Relaxed surfaces of YBiB2O6 (R-3)

Miller indices refer to the conventional cell with roughly a = 5.1 Å, c = 17.0 Å. A slab's termination, or an adsorbate's site, needn't be the most stable one. Unless it was free, the lattice is the bulk crystal's, which may come from another functional.

A (01-12) slab (12 B, 6 Bi, 36 O and 6 Y atoms), relaxed in r2SCAN:
60
Lattice="8.1068 0 0 1.8103 7.9021 0 0 0 29.1079" pbc="T T F"
O 1.615 6.778 9.175
B 2.845 2.923 9.505
O 3.435 1.703 9.587
O 1.424 2.941 9.58
O 3.434 4.157 9.579
B 8.595 7.398 9.6
O 6.845 0.889 9.874
O 7.453 6.745 10.005
Bi 0.91 0.901 10.387
Y 1.606 5.02 10.532
Bi 5.725 4.891 10.803
Y 4.805 0.771 10.944
O 4.844 7.286 11.41
O 7.712 4.116 11.509
O 5.008 3.034 11.703
O 1.725 6.865 11.896
O 0.488 2.026 12.339
O 2.924 4.15 12.33
B 3.776 3.077 12.352
B 7.786 3.143 12.496
B 4.744 6.785 12.673
O 6.081 0.083 12.79
B 8.886 7.023 12.831
O 5.5 5.626 12.91
O 3.504 1.901 13.018
O 7.137 3.297 13.698
O 3.925 7.26 13.658
O 8.866 6.114 13.913
Y 1.682 1.508 14.26
Bi 2.774 5.367 14.452
Bi 5.811 1.442 14.56
Y 6.903 5.301 14.753
O 7.826 0.695 15.1
O 1.448 3.512 15.314
O 6.47 7.451 15.354
O 5.081 4.908 15.994
O 3.085 1.183 16.102
O 2.503 6.726 16.222
B 9.616 7.689 16.181
B 3.841 0.023 16.34
B 8.906 3.666 16.516
O 5.661 2.659 16.683
B 4.809 3.732 16.66
O 8.096 4.783 16.674
O 8.67 7.846 17.116
O 3.576 3.775 17.31
O 0.873 2.692 17.503
O 5.551 7.425 17.602
Y 3.78 6.038 18.068
Bi 2.86 1.918 18.209
Y 6.979 1.789 18.48
Bi 7.675 5.908 18.625
O 1.132 0.064 19.008
O 1.74 5.92 19.138
O 5.15 2.652 19.433
O 7.161 3.868 19.432
O 5.15 5.106 19.425
B 1.8 7.313 19.412
B 5.74 3.886 19.507
O 6.97 0.031 19.837

A (0001) slab (12 B, 6 Bi, 36 O and 6 Y atoms), relaxed in r2SCAN:
60
Lattice="5.052 0 0 0 8.7503 0 0 0 32.1885" pbc="T T F"
Bi 0.255 0.117 8.01
O 1.165 2.138 8.678
O 4.009 1.579 8.841
B 4.967 2.627 9.005
O 4.082 7.322 9.062
B 2.672 7.233 9.216
O 1.984 8.46 9.164
O 2.029 6.096 9.416
O 4.615 3.805 9.474
Y 0.056 5.699 10.432
Y 2.497 1.608 10.498
O 0.632 1.156 11.614
O 3.587 0.05 11.733
B 4.973 8.728 11.742
O 0.551 7.514 11.845
O 3.104 3.109 12.033
B 2.573 4.386 11.992
O 1.207 4.515 11.957
O 3.401 5.477 11.993
Bi 2.5 7.276 13.218
Bi 0.016 2.928 13.327
O 1.764 0.306 14.687
O 3.897 1.391 14.707
B 2.518 1.456 14.719
O 4.335 4.628 14.709
O 1.375 5.775 14.714
B 5.05 5.823 14.703
O 4.387 7.026 14.727
O 1.889 2.68 14.77
Y 0 0 16.094
Y 2.526 4.375 16.094
O 3.162 6.07 17.419
O 0.665 1.724 17.461
B 0.002 2.927 17.486
O 3.677 2.975 17.475
O 0.717 4.122 17.479
B 2.534 7.294 17.47
O 1.154 7.36 17.482
O 3.288 8.445 17.501
Bi 5.036 5.822 18.862
Bi 2.552 1.474 18.971
O 1.651 3.273 20.195
O 3.845 4.235 20.232
B 2.479 4.364 20.197
O 1.948 5.641 20.155
O 4.501 1.237 20.344
B 0.079 0.022 20.447
O 1.465 8.7 20.456
O 4.419 7.594 20.574
Y 2.555 7.142 21.69
Y 4.996 3.051 21.756
O 0.437 4.945 22.714
O 3.023 2.654 22.772
O 3.068 0.29 23.024
B 2.38 1.517 22.973
O 0.97 1.428 23.127
B 0.085 6.123 23.184
O 1.043 7.171 23.348
O 3.887 6.612 23.51
Bi 4.797 8.634 24.178
